Relaxed surfaces of Ti3In (P63/mmc)

Miller indices refer to the conventional cell with roughly a = 5.8 Å, c = 4.7 Å. A slab's termination, or an adsorbate's site, needn't be the most stable one. Unless it was free, the lattice is the bulk crystal's, which may come from another functional.

A (0001) slab (6 In and 18 Ti atoms), relaxed in PBEsol:
24
Lattice="5.8365 0 0 -2.9182 5.0545 0 0 0 26.5342" pbc="T T F"
In 2.918 1.685 7.165
Ti 0 1.736 7.472
Ti -1.415 4.187 7.472
Ti 1.415 4.187 7.472
Ti 1.445 0.834 9.643
Ti 4.391 0.834 9.643
Ti 2.918 3.386 9.643
In 0 3.37 9.798
In 2.918 1.685 12.05
Ti 0 1.656 12.115
Ti -1.484 4.226 12.115
Ti 1.484 4.226 12.115
Ti 1.434 0.828 14.419
Ti 4.402 0.828 14.419
Ti 2.918 3.398 14.419
In 0 3.37 14.484
In 2.918 1.685 16.736
Ti 0 1.669 16.891
Ti -1.473 4.22 16.891
Ti 1.473 4.22 16.891
Ti 1.503 0.868 19.062
Ti 4.333 0.868 19.062
Ti 2.918 3.319 19.062
In 0 3.37 19.369

A (10-10) slab (6 In and 18 Ti atoms), relaxed in PBEsol:
24
Lattice="4.7337 0 0 0 5.8365 0 0 0 28.1788" pbc="T T F"
In 3.55 0 7.29
Ti 3.55 2.918 7.397
Ti 1.183 1.529 8.228
Ti 1.183 4.307 8.228
Ti 3.55 1.507 9.874
Ti 3.55 4.329 9.874
In 1.183 0 10.69
Ti 1.183 2.918 10.728
Ti 3.55 0 12.402
In 3.55 2.918 12.428
Ti 1.183 1.428 13.247
Ti 1.183 4.408 13.247
Ti 3.55 1.428 14.932
Ti 3.55 4.408 14.932
Ti 1.183 0 15.776
In 1.183 2.918 15.75
In 3.55 0 17.488
Ti 3.55 2.918 17.45
Ti 1.183 1.507 18.305
Ti 1.183 4.329 18.305
Ti 3.55 1.529 19.95
Ti 3.55 4.307 19.95
Ti 1.183 2.918 20.781
In 1.183 0 20.889

A (20-21) slab (10 In and 30 Ti atoms), relaxed in PBEsol:
40
Lattice="5.8365 0 0 2.9182 10.7321 0 0 0 24.0221" pbc="T T F"
In 2.918 0.334 7.249
Ti 5.836 0.283 7.472
Ti 4.426 5.64 7.508
Ti 7.247 5.64 7.508
In 2.918 8.116 7.582
Ti 1.378 2.728 7.805
Ti 4.458 2.728 7.805
Ti 5.836 8.095 7.882
Ti 4.369 9.812 9.546
Ti 7.304 9.812 9.546
In 2.918 4.435 9.608
Ti 5.836 4.466 9.58
Ti 2.918 1.558 9.946
Ti 4.37 6.919 9.938
Ti 7.303 6.919 9.938
In 5.836 1.566 10.02
Ti 1.507 3.243 11.836
Ti 4.329 3.243 11.836
In 2.918 8.606 11.812
Ti 5.836 8.602 11.758
Ti 1.507 0.348 12.186
Ti 4.329 0.348 12.186
In 5.836 5.717 12.21
Ti 2.918 5.721 12.264
In 5.836 2.024 14.002
Ti 2.918 2.033 14.076
Ti 4.385 7.403 14.084
Ti 7.288 7.403 14.084
Ti 2.918 9.857 14.442
In 5.836 9.888 14.414
Ti 1.451 4.511 14.476
Ti 4.386 4.511 14.476
Ti 2.918 6.228 16.14
Ti 1.378 0.863 16.218
Ti 4.458 0.863 16.218
In 5.836 6.207 16.44
Ti 4.329 8.683 16.514
Ti 7.344 8.683 16.514
Ti 5.836 3.307 16.551
In 2.918 3.256 16.773

A (30-31) slab (14 In and 42 Ti atoms), relaxed in PBEsol:
56
Lattice="5.8365 0 0 2.9182 15.0737 0 0 0 25.0175" pbc="T T F"
In 5.836 2.273 7.308
Ti 4.394 14.861 7.522
Ti 7.279 14.861 7.522
Ti 2.918 2.102 7.661
In 2.918 9.589 7.952
Ti 5.836 9.549 8.202
Ti 4.457 12.025 8.217
Ti 7.216 12.025 8.217
In 5.836 6.648 8.735
Ti 2.918 6.762 8.922
Ti 1.489 4.12 9.031
Ti 4.348 4.12 9.031
Ti 5.836 14.006 9.735
Ti 1.415 1.356 9.826
Ti 4.422 1.356 9.826
In 2.918 13.929 9.78
Ti 4.374 8.632 10.384
Ti 7.299 8.632 10.384
Ti 2.918 11.13 10.498
In 5.836 11.168 10.557
Ti 1.496 5.825 11.202
Ti 4.34 5.825 11.202
Ti 2.918 3.266 11.317
In 5.836 3.327 11.388
Ti 4.336 13.077 12.138
Ti 7.336 13.077 12.138
In 2.918 0.507 12.226
Ti 5.836 0.504 12.254
Ti 2.918 7.79 12.764
In 5.836 7.787 12.792
Ti 4.336 10.291 12.88
Ti 7.336 10.291 12.88
In 2.918 4.967 13.629
Ti 5.836 5.028 13.7
Ti 1.422 2.469 13.815
Ti 4.414 2.469 13.815
Ti 2.918 12.238 14.519
In 5.836 12.2 14.46
Ti 4.374 14.735 14.634
Ti 7.299 14.735 14.634
Ti 1.504 6.938 15.191
Ti 4.333 6.938 15.191
In 2.918 9.439 15.238
Ti 5.836 9.362 15.282
Ti 1.429 4.174 15.986
Ti 4.407 4.174 15.986
Ti 5.836 1.532 16.095
In 2.918 1.646 16.282
Ti 4.457 11.343 16.801
Ti 7.216 11.343 16.801
Ti 5.836 13.819 16.815
In 2.918 13.779 17.066
Ti 5.836 6.192 17.357
Ti 4.394 8.507 17.496
Ti 7.279 8.507 17.496
In 2.918 6.021 17.709
